Relaxed structures from a DFT study of the gas-phase abstraction Al(CH3CH(CH3)O)(CH3)2 + OH → Al(CH3C(CH3)O)(CH3)2 + H2O

They can include metastable forms and fragments. Learned potentials proposed many of the starting structures.

The reactants' complex (1 Al, 5 C, 14 H and 2 O atoms, doublet), relaxed in ωB97X-D3(BJ):
22
pbc="F F F"
Al -0.512 0.227 1.214
C -1.407 -0.842 2.58
H -1.013 -0.653 3.592
H -1.316 -1.92 2.372
H -2.484 -0.602 2.595
C 1.684 -0.792 1.608
H 1.742 -0.694 2.695
H 2.209 -0.063 0.986
H 1.442 -1.769 1.18
C -0.805 -0.431 -2.79
H -0.677 0.098 -3.748
H -1.86 -0.725 -2.689
H -0.194 -1.349 -2.811
C -0.386 0.448 -1.616
H -1.006 1.365 -1.626
C 1.079 0.871 -1.712
H 1.344 1.531 -0.87
H 1.273 1.418 -2.648
H 1.731 -0.019 -1.691
O -0.629 -0.259 -0.413
O -0.074 1.869 1.468
H -0.139 2.292 2.326
